Relaxed structures from a DFT study of the intrinsic stacking fault on (111) in a random fcc Al0.833Mg0.167 alloy

They can include metastable forms and reference structures, such as a clean host or a free molecule. Learned potentials proposed many of the starting structures, and made any amorphous part.

The alloy (Al60Mg12), relaxed in r2SCAN:
72
Lattice="8.6386 -4.9875 0 0 9.975 0 -1.4398 0.8312 14.1603" pbc="T T T"
Al 5.836 -3.31 1.135
Mg 2.813 6.704 1.123
Al 1.399 -0.77 1.179
Al 4.331 -0.772 1.165
Al 7.18 -0.848 1.216
Al 2.875 1.638 1.179
Al 5.782 1.624 1.185
Al 0.002 1.67 1.172
Al 1.368 4.091 1.221
Mg 4.375 4.118 1.182
Al 7.244 4.185 1.188
Al -0.059 6.695 1.203
Mg 4.359 -2.49 3.491
Al 7.271 -2.513 3.53
Al 0.016 0.007 3.543
Al 2.861 0.024 3.516
Al 5.775 0.038 3.531
Al 1.437 2.453 3.543
Al 7.179 2.502 3.525
Al 1.351 7.506 3.536
Al 4.326 2.445 3.567
Al -0.041 4.983 3.55
Mg 2.855 4.962 3.585
Al 5.829 4.966 3.571
Al -0.037 8.332 5.85
Al 7.23 -4.162 5.876
Mg 5.803 -1.657 5.91
Al 1.421 0.85 5.896
Al 4.306 0.848 5.879
Al 7.202 0.859 5.864
Al 0.04 3.323 5.889
Al 2.872 3.291 5.921
Al 5.748 3.302 5.873
Al 1.418 5.774 5.902
Mg 2.836 8.288 5.909
Al 4.354 5.751 5.969
Al 5.719 1.608 8.207
Al 0.002 1.69 8.246
Al 2.863 1.673 8.212
Al 4.283 4.159 8.241
Mg 0.019 6.633 8.23
Al 5.749 -3.306 8.284
Al 7.208 -0.865 8.268
Al 1.447 -0.784 8.254
Al 4.327 -0.831 8.286
Al 1.447 4.12 8.254
Mg 7.162 4.167 8.257
Al 2.913 6.642 8.286
Al 7.197 -2.502 10.609
Al -0.009 0.039 10.614
Mg 2.871 0.001 10.628
Al 5.796 -0.048 10.584
Al 1.407 2.524 10.611
Mg 4.373 2.512 10.615
Al 7.241 2.505 10.639
Al -0.011 4.941 10.578
Al 2.872 4.998 10.561
Al 5.772 5.034 10.619
Al 1.435 7.478 10.59
Al 4.327 7.454 10.625
Mg 1.452 5.789 12.926
Al 4.373 5.814 12.938
Al -0.027 8.424 12.931
Al 7.193 -4.117 12.962
Al 2.906 -1.652 12.964
Al 5.746 -1.684 12.956
Al 4.305 0.806 13.021
Mg 7.168 0.848 12.995
Al 1.416 0.854 12.993
Al -0.01 3.281 12.963
Al 2.9 3.268 12.958
Al 5.767 3.394 13.006

The alloy (Al60Mg12), relaxed in r2SCAN:
72
Lattice="8.6386 -4.9875 0 0 9.975 0 0 -1.6625 14.1495" pbc="T T T"
Al 7.273 -4.127 1.122
Al 4.276 0.779 1.149
Mg 5.773 3.293 1.115
Al 8.623 -1.69 1.185
Al 2.865 -1.625 1.166
Al 5.77 -1.629 1.175
Al 1.436 0.814 1.166
Al 7.196 0.803 1.206
Al 2.787 3.264 1.164
Al 1.388 5.834 1.219
Mg 4.305 5.859 1.191
Al 0.036 8.306 1.167
Al 7.222 -2.432 3.52
Al 0.086 -0.006 3.515
Al 2.877 -0.021 3.546
Al 5.759 -0.011 3.534
Al 8.617 0.002 3.549
Al 1.391 2.491 3.55
Mg 4.298 2.48 3.546
Mg 5.82 5.006 3.53
Al 1.457 7.491 3.531
Al 4.302 -2.409 3.553
Al 7.272 2.457 3.558
Al 2.759 4.984 3.552
Mg 7.256 -4.135 5.913
Al 2.859 -1.627 5.905
Al 5.756 -1.624 5.88
Al 1.489 0.841 5.903
Al 4.315 0.813 5.913
Al 7.172 0.824 5.871
Al 2.867 3.281 5.896
Al 0.007 3.363 5.88
Al 1.393 5.849 5.858
Mg 4.272 5.806 5.908
Al 0.026 8.322 5.871
Al 5.79 3.266 5.964
Al 7.166 -0.874 8.206
Al 1.436 -0.804 8.248
Al 4.302 -0.821 8.208
Al 5.722 1.672 8.238
Mg 1.471 4.146 8.233
Al 5.776 -3.319 8.276
Al 0.023 1.639 8.275
Al 2.891 1.627 8.253
Mg 8.598 1.678 8.253
Al 4.355 4.15 8.284
Al 7.192 4.18 8.282
Al 2.885 6.697 8.258
Mg 4.316 -2.494 10.615
Al 7.243 -2.541 10.573
Al 0.003 -0.016 10.615
Al 2.84 0.018 10.602
Mg 5.804 0.019 10.596
Al 1.445 2.45 10.584
Al 4.309 2.509 10.566
Al 7.212 2.54 10.624
Al 0.049 4.996 10.636
Al 2.876 4.986 10.611
Al 5.774 4.973 10.613
Al 1.423 7.495 10.624
Al 1.413 0.766 12.95
Al 4.286 0.778 12.935
Al 5.799 3.327 12.891
Al 7.178 -4.181 12.952
Al 2.854 -1.66 12.968
Al 5.734 -1.652 13.014
Mg 8.606 -1.674 12.97
Al 7.238 0.861 12.955
Mg 2.896 3.302 12.963
Al 4.34 5.844 12.963
Al 1.466 5.861 12.973
Al 0.004 8.305 12.967

The alloy (Al60Mg12), relaxed in r2SCAN:
72
Lattice="8.6386 -4.9875 0 0 9.975 0 1.4398 0.8312 14.1519" pbc="T T T"
Al 5.791 -1.616 1.126
Al 7.266 5.83 1.134
Al 8.637 -1.687 1.169
Al 1.447 0.818 1.155
Al 4.302 0.824 1.18
Al 7.202 0.829 1.181
Al 2.81 3.271 1.156
Mg 5.77 3.32 1.16
Al 8.674 3.328 1.155
Al 1.401 5.84 1.215
Mg 4.309 5.867 1.157
Al 2.871 8.347 1.16
Al 8.684 -3.369 3.487
Al 4.288 -0.784 3.486
Al 7.207 -0.775 3.467
Al 2.837 1.636 3.526
Al 8.648 1.662 3.531
Al 1.408 4.146 3.492
Al 7.282 4.116 3.537
Al 2.827 6.693 3.541
Mg 5.807 6.662 3.543
Al 1.444 9.141 3.501
Al 5.776 1.618 3.556
Mg 4.284 4.112 3.589
Al 1.45 5.822 5.85
Al 2.85 8.351 5.842
Mg 8.623 -1.673 5.863
Mg 5.71 -1.626 5.912
Al 1.432 0.815 5.873
Al 4.264 0.887 5.883
Al 7.192 0.875 5.893
Al 2.865 3.326 5.947
Al 5.775 3.292 5.929
Al 8.628 3.289 5.879
Al 7.228 5.718 5.928
Al 4.328 5.767 5.942
Al 8.6 1.611 8.214
Al 5.727 1.663 8.213
Al 7.163 4.164 8.245
Mg 2.897 6.639 8.223
Al 8.62 -3.301 8.274
Al 4.312 -0.786 8.265
Al 7.211 -0.827 8.284
Al 2.871 1.685 8.256
Al 1.433 4.134 8.266
Al 4.336 4.123 8.275
Al 5.802 6.653 8.28
Mg 1.397 9.156 8.254
Al 7.217 -2.507 10.614
Al 2.863 0.017 10.633
Mg 5.754 0.001 10.619
Al 8.679 -0.042 10.592
Al 1.446 2.482 10.605
Al 4.283 2.511 10.605
Mg 7.241 2.515 10.598
Al 2.88 4.949 10.578
Al 5.754 5.008 10.564
Al 8.65 5.036 10.624
Al 1.481 7.5 10.645
Al 4.313 7.484 10.601
Al 5.749 3.28 12.948
Mg 4.342 5.8 12.944
Al 7.252 5.828 12.901
Al 8.637 -1.687 12.955
Al 5.781 -1.633 12.955
Al 1.452 0.84 12.969
Al 4.306 0.838 12.986
Al 7.179 0.843 13.014
Al 2.872 3.27 12.953
Al 8.673 3.37 12.962
Mg 1.419 5.816 12.966
Al 2.91 8.371 12.976

The alloy (Al60Mg12), relaxed in r2SCAN:
72
Lattice="8.6386 -4.9875 0 0 9.975 0 -1.4398 0.8312 14.1525" pbc="T T T"
Al 7.263 -4.141 1.127
Al 5.778 -1.605 1.124
Mg 4.298 5.871 1.134
Al 2.854 -1.62 1.167
Al 1.438 0.824 1.161
Al 4.285 0.82 1.173
Al 7.195 0.823 1.188
Al -0.014 3.313 1.187
Al 2.801 3.276 1.17
Mg 5.756 3.324 1.163
Al 1.39 5.832 1.21
Al 0.024 8.319 1.165
Mg 5.793 -3.319 3.496
Al 1.446 -0.826 3.515
Al 4.3 -0.81 3.492
Al 7.198 -0.801 3.515
Al 0.05 1.65 3.494
Al 2.864 1.628 3.512
Al 5.748 1.616 3.537
Al 7.262 4.145 3.529
Al 1.376 4.153 3.525
Al -0.034 6.657 3.494
Al 2.775 6.683 3.507
Mg 4.258 4.134 3.593
Al 7.174 2.475 5.825
Al -0.017 4.985 5.837
Al 1.396 7.487 5.835
Mg 7.255 -2.529 5.934
Al 0.066 -0.025 5.858
Al 2.888 0.025 5.85
Al 5.755 0.029 5.876
Al 1.49 2.474 5.862
Al 4.312 2.464 5.907
Al 5.763 4.923 5.906
Al 2.779 4.978 5.934
Mg 4.271 7.464 5.902
Al 1.511 -0.815 8.198
Al 4.359 -0.818 8.247
Al 5.741 1.622 8.218
Al 2.885 1.683 8.205
Al 1.43 4.105 8.243
Al 4.268 4.206 8.224
Mg 7.189 4.169 8.243
Mg 0.01 6.616 8.22
Al 5.743 -3.312 8.327
Al 7.21 -0.872 8.283
Al 0.067 1.65 8.305
Al 2.888 6.669 8.291
Al 4.337 -2.495 10.63
Al 7.219 -2.502 10.632
Al -0.006 0.012 10.631
Mg 2.883 0.007 10.591
Al 5.809 -0.047 10.58
Al 1.422 2.524 10.626
Mg 4.368 2.527 10.588
Al 7.245 2.508 10.647
Al 0.015 4.945 10.589
Al 2.876 5.018 10.56
Al 5.778 5.038 10.632
Al 1.426 7.499 10.603
Al 5.755 -1.686 12.945
Mg 1.458 5.803 12.941
Al 4.367 5.82 12.902
Al 7.208 -4.145 12.966
Al 2.896 -1.62 12.951
Al 1.426 0.843 12.976
Al 4.297 0.842 13.007
Mg 7.172 0.826 12.967
Al -0.009 3.274 12.963
Al 2.87 3.284 12.958
Al 5.785 3.358 12.98
Al 0.022 8.371 12.988

The alloy (Al60Mg12), relaxed in r2SCAN:
72
Lattice="8.6386 -4.9875 0 0 9.975 0 0 -1.6625 14.1459" pbc="T T T"
Al 7.26 -4.139 1.142
Al 5.778 -1.608 1.145
Mg 4.298 5.866 1.133
Al 8.632 -1.673 1.177
Al 2.86 -1.622 1.161
Al 1.44 0.82 1.164
Al 4.292 0.815 1.188
Al 7.202 0.817 1.191
Al 2.805 3.273 1.182
Mg 5.764 3.317 1.155
Al 1.394 5.834 1.215
Al 0.032 8.319 1.161
Mg 5.794 -3.319 3.501
Al 1.454 -0.826 3.512
Al 4.303 -0.806 3.507
Al 7.214 -0.793 3.517
Al 0.057 1.648 3.493
Al 2.873 1.631 3.528
Al 5.767 1.622 3.541
Al 8.622 1.663 3.515
Al 1.391 4.14 3.533
Al 7.268 4.131 3.529
Al 2.798 6.678 3.512
Mg 4.289 4.129 3.58
Al 0.029 -0.009 5.831
Al 5.749 0.019 5.847
Al 1.407 7.5 5.827
Mg 4.272 -2.522 5.916
Mg 7.255 -2.486 5.901
Al 2.857 0.024 5.874
Al 1.482 2.504 5.876
Al 4.327 2.453 5.898
Al 7.197 2.466 5.851
Al 2.86 4.945 5.886
Al 5.819 4.894 5.943
Al 0.02 5.019 5.87
Al 2.868 -1.551 8.235
Al 5.777 -1.64 8.227
Al 4.292 0.843 8.209
Al 7.181 0.812 8.186
Al 1.416 0.892 8.211
Al 2.894 3.286 8.219
Al 5.741 3.261 8.247
Mg 8.617 3.37 8.241
Al 4.382 5.707 8.239
Al 7.196 -4.129 8.271
Al 0.014 3.349 8.254
Mg 1.512 5.851 8.256
Al 1.421 2.493 10.544
Al 8.621 -4.955 10.642
Mg 4.292 -2.524 10.564
Al 7.211 -2.53 10.585
Mg 5.785 0.008 10.596
Al 2.809 0.057 10.601
Al 4.314 2.482 10.565
Al 7.22 2.516 10.627
Al 2.894 4.944 10.608
Al 5.783 4.929 10.586
Al 0.041 5.04 10.612
Al 1.411 7.54 10.677
Al 7.171 -4.186 12.949
Mg 8.605 -1.664 12.94
Mg 2.886 3.289 12.935
Al 5.804 3.315 12.901
Al 4.326 5.85 12.939
Al 5.727 -1.665 13.013
Al 2.863 -1.649 12.971
Al 1.415 0.777 12.97
Al 4.298 0.781 12.955
Al 7.237 0.867 12.969
Al 8.633 3.337 12.991
Al 1.466 5.875 12.988

The alloy (Al60Mg12), relaxed in r2SCAN:
72
Lattice="8.6386 -4.9875 0 0 9.975 0 1.4398 0.8312 14.1573" pbc="T T T"
Al 5.79 -1.588 1.125
Mg 5.769 3.327 1.14
Al 7.276 5.833 1.132
Mg 4.309 5.879 1.117
Al 8.634 -1.675 1.188
Al 1.435 0.82 1.174
Al 4.289 0.83 1.194
Al 7.208 0.831 1.186
Al 2.795 3.284 1.161
Al 8.669 3.33 1.163
Al 1.407 5.831 1.213
Al 2.872 8.356 1.176
Al 8.692 -3.336 3.501
Al 4.305 -0.802 3.494
Al 7.213 -0.789 3.506
Al 2.865 1.632 3.517
Al 5.763 1.63 3.537
Al 8.62 1.672 3.512
Al 1.392 4.143 3.534
Al 7.259 4.138 3.534
Al 2.797 6.676 3.525
Mg 5.796 6.661 3.485
Al 1.449 9.15 3.516
Mg 4.285 4.136 3.57
Al 8.666 4.976 5.847
Al 1.4 7.494 5.836
Mg 7.241 -2.483 5.896
Al 2.857 0.028 5.865
Al 5.743 0.034 5.852
Al 8.638 0.026 5.856
Al 1.474 2.495 5.88
Al 4.308 2.466 5.895
Al 7.184 2.477 5.856
Al 2.855 4.943 5.892
Al 5.798 4.921 5.938
Mg 4.275 7.466 5.892
Al 1.444 0.842 8.223
Al 4.298 0.837 8.179
Al 7.153 0.786 8.193
Al 2.886 3.283 8.234
Al 5.71 3.334 8.215
Mg 1.451 5.793 8.227
Al 2.881 8.359 8.232
Al 8.655 -1.697 8.25
Al 5.769 -1.641 8.265
Mg 8.591 3.335 8.25
Al 4.343 5.813 8.254
Al 7.184 5.835 8.256
Al 8.673 -3.353 10.582
Mg 4.315 -0.851 10.623
Al 7.291 -0.859 10.6
Al 2.849 1.653 10.582
Mg 5.755 1.685 10.587
Al 8.621 1.653 10.613
Al 1.457 4.084 10.59
Al 4.288 4.173 10.558
Al 7.163 4.207 10.614
Al 2.865 6.655 10.554
Al 5.823 6.658 10.555
Al 1.415 9.137 10.618
Al 5.834 -1.59 12.944
Al 8.629 3.341 12.942
Mg 4.352 5.838 12.905
Al 7.284 5.847 12.908
Al 8.67 -1.698 12.954
Al 1.461 0.81 12.96
Al 4.304 0.834 13.022
Al 7.18 0.863 12.989
Al 2.883 3.246 12.955
Al 5.73 3.301 12.973
Mg 1.425 5.804 12.959
Al 2.865 8.344 13.01

The alloy (Al60Mg12), relaxed in r2SCAN:
72
Lattice="8.6389 -4.9877 0 0 9.9753 0 -1.4398 0.8313 14.1563" pbc="T T T"
Mg 7.163 -0.752 1.118
Al 0.027 1.63 1.132
Al 1.479 -0.826 1.195
Al 4.286 -0.817 1.182
Al 2.877 1.646 1.196
Al 5.668 1.695 1.215
Mg 1.464 4.203 1.153
Al 4.352 4.164 1.169
Al 7.168 4.164 1.178
Al 5.75 6.628 1.158
Al 2.96 6.664 1.235
Al 0.004 6.733 1.285
Al 4.316 -2.465 3.543
Mg 7.201 -2.441 3.511
Al 2.904 0 3.545
Al 1.483 2.527 3.55
Al 4.282 2.509 3.527
Al 7.155 2.458 3.521
Al 5.707 4.989 3.519
Mg 0.004 9.952 3.516
Al 5.715 0.049 3.572
Al 0.022 5.047 3.583
Al 2.899 4.99 3.574
Al 1.503 7.454 3.56
Al 7.172 -4.101 5.871
Al 2.918 -1.654 5.898
Al 5.746 -1.629 5.901
Al 4.311 0.821 5.898
Al 7.199 0.787 5.897
Al 1.502 0.865 5.876
Al 2.849 3.332 5.911
Mg 5.73 3.339 5.896
Al 0.021 3.351 5.897
Al 1.456 5.798 5.904
Al 4.277 5.852 5.864
Mg 0.031 8.306 5.926
Al 7.202 -0.775 8.233
Mg 0.051 1.651 8.213
Al 2.839 6.636 8.238
Mg 5.717 6.626 8.242
Al 1.506 -0.867 8.258
Al 4.314 -0.819 8.255
Al 2.924 1.647 8.251
Al 5.757 1.639 8.254
Al 4.27 4.128 8.267
Al 7.173 4.096 8.285
Al 1.455 4.174 8.256
Al 0.002 6.63 8.266
Mg 7.185 -2.442 10.649
Al 2.877 -0.011 10.6
Al 5.704 0.016 10.567
Al 7.187 2.419 10.574
Al 1.506 2.521 10.616
Al 4.302 2.477 10.586
Al 5.71 4.947 10.623
Al 0.052 4.998 10.577
Al 2.903 4.973 10.6
Al 1.472 7.429 10.584
Al 4.266 7.487 10.624
Mg -0.007 9.935 10.64
Al 7.203 0.739 12.848
Al 4.243 0.818 12.917
Al 1.522 5.782 12.927
Al 7.172 -4.12 13.022
Al 2.914 -1.668 12.969
Al 5.721 -1.662 12.958
Al 1.453 0.858 12.992
Al 0.033 3.318 12.968
Al 2.846 3.317 12.973
Mg 5.734 3.275 12.999
Al 4.314 5.832 12.965
Mg 0.04 8.239 13.03

The alloy (Al60Mg12), relaxed in r2SCAN:
72
Lattice="8.6389 -4.9877 0 0 9.9753 0 0 -1.6626 14.1512" pbc="T T T"
Al 7.083 -4.178 1.132
Al 1.505 0.761 1.139
Al 4.398 0.814 1.148
Mg 8.614 -1.752 1.205
Al 5.73 -1.676 1.161
Al 2.955 -1.629 1.169
Al 7.205 0.814 1.18
Mg 2.919 3.296 1.186
Al 5.767 3.322 1.197
Al 8.597 3.356 1.16
Al 1.429 5.814 1.154
Al 4.285 5.855 1.158
Mg 8.601 -4.904 3.486
Al 4.324 -2.473 3.544
Al 8.632 -0.053 3.518
Al 5.754 -0.006 3.513
Al 2.96 0.055 3.518
Al 7.16 2.504 3.517
Al 2.915 4.965 3.55
Al 5.693 5.012 3.525
Mg 1.439 7.496 3.496
Al 7.11 -2.465 3.588
Al 1.498 2.51 3.619
Al 4.368 2.489 3.583
Al 7.172 -4.116 5.9
Al 5.736 -1.664 5.91
Al 8.633 -1.709 5.907
Al 2.938 -1.623 5.868
Al 4.289 0.837 5.915
Mg 7.17 0.844 5.886
Al 1.46 0.859 5.882
Al 2.908 3.311 5.928
Al 5.719 3.364 5.866
Al 8.611 3.389 5.86
Mg 1.469 5.818 5.915
Al 4.354 5.833 5.903
Mg 1.493 -0.833 8.206
Al 0 1.725 8.226
Mg 7.155 4.139 8.238
Al 4.281 4.158 8.244
Al 5.758 -3.298 8.264
Al 7.194 -0.85 8.259
Al 4.369 -0.832 8.255
Al 5.709 1.644 8.27
Al 8.61 1.599 8.295
Al 2.892 1.693 8.257
Al 1.442 4.143 8.267
Al 2.951 6.626 8.263
Mg 8.621 -4.934 10.634
Al 4.339 -2.496 10.612
Al 7.163 -2.466 10.601
Al 8.626 -0.064 10.573
Al 2.94 0.028 10.613
Al 5.741 -0.022 10.589
Al 1.471 2.519 10.6
Al 4.325 2.493 10.597
Al 7.14 2.469 10.614
Al 2.915 4.945 10.589
Al 5.713 4.99 10.63
Mg 1.438 7.461 10.623
Al 1.475 0.813 12.947
Al 4.319 0.82 12.927
Al 0.007 3.24 12.947
Al 2.897 3.299 12.944
Al 4.339 5.82 12.944
Al 7.147 -4.161 12.964
Al 5.766 -1.696 12.968
Al 2.942 -1.634 12.977
Mg 7.185 0.819 12.96
Al 5.705 3.329 12.967
Al 8.611 3.388 13.018
Mg 1.474 5.807 12.992

The alloy (Al60Mg12), relaxed in r2SCAN:
72
Lattice="8.6389 -4.9877 0 0 9.9753 0 1.4398 0.8313 14.1541" pbc="T T T"
Al 1.463 0.774 1.113
Al 4.335 5.842 1.147
Al 2.946 8.304 1.143
Al 5.751 -1.68 1.166
Mg 8.613 -1.649 1.161
Al 4.348 0.807 1.168
Al 7.17 0.848 1.173
Mg 2.886 3.33 1.188
Al 5.753 3.325 1.17
Al 8.602 3.338 1.176
Al 7.153 5.79 1.154
Al 1.428 5.888 1.2
Al 4.393 -0.84 3.496
Al 7.174 -0.784 3.544
Al 8.604 1.634 3.511
Al 2.949 1.666 3.544
Al 5.763 1.669 3.526
Al 7.106 4.136 3.496
Al 4.327 4.166 3.54
Al 2.921 6.607 3.497
Al 5.726 6.647 3.52
Mg 1.473 9.115 3.485
Mg 8.626 -3.314 3.554
Al 1.442 4.224 3.573
Al 5.831 -1.661 5.905
Al 8.645 -1.603 5.915
Al 4.413 0.833 5.857
Al 7.206 0.816 5.894
Al 1.485 0.885 5.864
Al 5.692 3.325 5.913
Al 2.879 3.357 5.876
Mg 8.582 3.356 5.901
Al 1.44 5.805 5.885
Al 4.307 5.788 5.896
Al 7.084 5.814 5.886
Mg 2.951 8.319 5.913
Mg 8.594 -3.355 8.214
Mg 2.948 1.656 8.19
Al 5.821 1.66 8.247
Al 1.449 4.223 8.228
Al 5.706 6.648 8.244
Al 4.407 -0.856 8.27
Al 7.209 -0.814 8.272
Al 8.642 1.645 8.261
Al 7.136 4.135 8.287
Al 4.322 4.186 8.264
Al 2.88 6.645 8.273
Al 1.412 9.08 8.295
Al 7.15 -2.484 10.617
Mg 2.876 -0.019 10.618
Al 5.774 0.003 10.615
Al 8.601 0.028 10.607
Mg 1.419 2.545 10.624
Al 4.377 2.527 10.614
Al 7.179 2.477 10.593
Al 2.906 5.011 10.599
Al 5.759 4.994 10.611
Al 8.576 4.969 10.614
Al 1.421 7.417 10.575
Al 4.352 7.44 10.597
Al 2.906 3.318 12.935
Al 5.744 3.313 12.944
Al 1.446 5.755 12.929
Al 5.78 -1.66 12.953
Al 8.59 -1.663 12.965
Al 7.19 0.796 12.976
Al 1.406 0.884 13.013
Al 4.37 0.856 12.979
Mg 8.619 3.315 12.951
Al 4.334 5.797 12.951
Al 7.161 5.832 12.966
Mg 2.905 8.298 12.98

The alloy (Al60Mg12), relaxed in r2SCAN:
72
Lattice="8.6389 -4.9877 0 0 9.9753 0 -1.4398 0.8313 14.1542" pbc="T T T"
Al 1.473 0.778 1.123
Al 4.33 5.843 1.149
Al 2.929 -1.665 1.17
Al 5.741 -1.661 1.18
Al 4.346 0.809 1.159
Al 7.175 0.851 1.163
Mg -0.025 3.347 1.152
Mg 2.892 3.328 1.186
Al 5.761 3.331 1.178
Al 7.154 5.792 1.154
Al 1.435 5.873 1.178
Al -0.026 8.326 1.185
Al 4.335 -0.833 3.521
Al 7.149 -0.779 3.54
Mg 0.007 1.695 3.529
Al 2.939 1.666 3.542
Al 5.739 1.657 3.485
Al 7.162 4.145 3.506
Al 4.353 4.155 3.542
Al -0.024 6.598 3.476
Al 2.929 6.602 3.489
Al 5.743 6.658 3.493
Mg 1.449 9.11 3.532
Al 1.47 4.214 3.577
Al 4.32 -2.492 5.828
Al 7.149 -2.451 5.83
Al 5.754 4.987 5.846
Al -0.035 0.032 5.897
Al 2.885 0.037 5.915
Al 5.698 -0.028 5.882
Mg 7.182 2.44 5.875
Al 1.523 2.529 5.866
Al 4.319 2.478 5.877
Al 0.012 4.901 5.889
Al 2.954 4.963 5.897
Mg 1.461 7.423 5.913
Al 4.279 -0.821 8.249
Al 7.176 -0.748 8.217
Mg 0.053 1.715 8.192
Al 4.329 4.108 8.24
Al 7.185 4.083 8.238
Al 1.503 4.198 8.237
Mg 5.731 6.646 8.217
Al 5.724 1.639 8.274
Al 2.919 1.671 8.256
Al 0 6.621 8.305
Al 2.875 6.644 8.295
Al 1.469 9.115 8.265
Mg 7.178 -2.43 10.632
Al 2.888 0.003 10.605
Al 5.714 0.029 10.603
Al 7.175 2.437 10.58
Al 1.491 2.534 10.62
Al 4.295 2.485 10.601
Al 0.032 5.01 10.595
Al 2.891 4.984 10.609
Al 5.697 4.969 10.6
Al 1.475 7.45 10.62
Al 4.276 7.502 10.638
Mg -0.015 9.962 10.599
Al 7.203 0.776 12.917
Al 1.455 5.799 12.946
Al 7.168 -4.093 13.023
Al 2.898 -1.647 12.963
Al 5.705 -1.649 12.976
Al 4.307 0.814 12.966
Al 1.484 0.868 12.977
Al 0.028 3.317 12.95
Al 2.87 3.326 12.952
Mg 5.743 3.329 12.953
Al 4.287 5.847 12.965
Mg 0.023 8.308 12.982

The alloy (Al60Mg12), relaxed in r2SCAN:
72
Lattice="8.6389 -4.9877 0 0 9.9753 0 0 -1.6626 14.1547" pbc="T T T"
Al 7.147 -4.183 1.147
Mg 8.613 -1.643 1.147
Al 1.475 0.778 1.116
Al 2.93 -1.662 1.164
Al 5.735 -1.66 1.172
Al 4.347 0.811 1.169
Al 7.175 0.848 1.176
Mg 2.896 3.33 1.183
Al 5.765 3.335 1.176
Al 8.612 3.331 1.186
Al 4.331 5.848 1.159
Al 1.44 5.875 1.199
Al 5.743 -3.313 3.509
Mg 1.452 -0.856 3.509
Al 4.344 -0.842 3.524
Al 7.154 -0.794 3.537
Al 8.614 1.623 3.496
Mg 0.001 1.694 3.509
Al 2.931 1.679 3.543
Al 5.733 1.657 3.5
Al 7.155 4.149 3.496
Al 4.344 4.158 3.541
Al 2.932 6.616 3.51
Al 1.463 4.207 3.571
Al 5.707 5.009 5.837
Al 8.612 -4.935 5.863
Al 4.368 -2.495 5.873
Al 7.182 -2.468 5.868
Al 8.63 -0.057 5.879
Al 2.951 0.03 5.865
Al 5.757 -0.014 5.865
Al 1.458 2.507 5.885
Al 4.284 2.496 5.885
Mg 7.162 2.504 5.878
Al 2.898 4.964 5.876
Mg 1.483 7.476 5.917
Mg 7.122 -4.154 8.222
Al 3.002 -1.664 8.238
Al 5.772 -1.625 8.224
Al 8.636 -1.642 8.242
Mg 1.497 0.8 8.238
Al 4.389 0.835 8.225
Al 7.197 0.81 8.238
Al 2.882 3.338 8.236
Al 8.583 3.277 8.248
Al 1.436 5.764 8.212
Al 4.255 5.816 8.228
Al 5.676 3.317 8.254
Mg 8.605 -4.959 10.644
Al 4.354 -2.493 10.607
Al 7.155 -2.447 10.626
Al 8.633 -0.057 10.552
Al 2.972 0.02 10.629
Al 5.751 -0.004 10.587
Al 1.476 2.527 10.616
Al 4.324 2.489 10.603
Al 7.13 2.489 10.583
Al 2.908 4.942 10.585
Al 5.688 4.994 10.633
Mg 1.452 7.475 10.568
Mg 7.191 0.823 12.94
Al 0.008 3.255 12.922
Al 7.129 -4.152 12.985
Al 5.737 -1.684 12.978
Al 2.922 -1.638 12.971
Al 1.477 0.816 12.953
Al 4.325 0.825 12.96
Al 2.911 3.304 12.954
Al 5.733 3.347 12.962
Al 8.612 3.375 13.013
Mg 1.465 5.802 12.968
Al 4.327 5.829 12.965

The alloy (Al60Mg12), relaxed in r2SCAN:
72
Lattice="8.6389 -4.9877 0 0 9.9753 0 1.4398 0.8313 14.1598" pbc="T T T"
Mg 8.612 -1.648 1.131
Al 1.479 0.772 1.103
Al 5.743 -1.668 1.177
Al 4.353 0.81 1.162
Al 7.176 0.843 1.175
Mg 2.882 3.325 1.168
Al 5.749 3.328 1.191
Al 8.606 3.333 1.196
Al 7.142 5.785 1.157
Al 1.43 5.883 1.192
Al 4.31 5.852 1.162
Al 2.938 8.317 1.168
Mg 8.644 -3.291 3.503
Al 4.346 -0.836 3.525
Al 7.157 -0.796 3.544
Al 8.614 1.614 3.486
Al 2.938 1.681 3.539
Al 5.739 1.655 3.503
Al 4.337 4.167 3.545
Al 7.153 4.152 3.499
Al 2.927 6.615 3.502
Al 5.737 6.666 3.503
Mg 1.455 9.121 3.505
Al 1.463 4.205 3.571
Al 5.717 5.009 5.848
Al 8.613 5.034 5.849
Al 7.187 -2.47 5.872
Al 8.636 -0.051 5.881
Al 2.95 0.025 5.857
Al 5.755 -0.022 5.879
Al 1.462 2.523 5.87
Al 4.289 2.494 5.89
Mg 7.172 2.498 5.872
Al 2.9 4.964 5.89
Mg 1.476 7.468 5.898
Al 4.363 7.483 5.87
Al 5.77 -1.65 8.233
Al 8.64 -1.606 8.212
Mg 1.496 0.838 8.194
Al 4.376 0.83 8.228
Al 7.199 0.809 8.236
Al 5.712 3.294 8.245
Al 2.891 3.356 8.238
Al 4.287 5.817 8.218
Mg 7.161 5.798 8.23
Al 2.966 8.288 8.214
Al 8.614 3.264 8.259
Al 1.438 5.812 8.253
Al 4.386 -0.826 10.559
Al 7.194 -0.802 10.584
Al 5.772 1.649 10.596
Al 8.611 1.608 10.584
Al 2.96 1.694 10.616
Al 7.1 4.109 10.59
Al 1.445 4.185 10.574
Al 4.308 4.155 10.562
Al 2.899 6.601 10.57
Al 5.691 6.655 10.621
Mg 1.461 9.123 10.572
Mg 8.617 -3.293 10.658
Al 2.869 3.301 12.907
Al 5.716 3.314 12.944
Al 1.441 5.787 12.924
Al 5.801 -1.65 12.965
Al 8.598 -1.647 12.977
Al 4.374 0.848 12.954
Al 7.191 0.801 12.977
Al 1.444 0.891 13.026
Mg 8.588 3.337 12.966
Al 4.314 5.797 12.95
Al 7.114 5.831 13.008
Mg 2.938 8.323 12.972
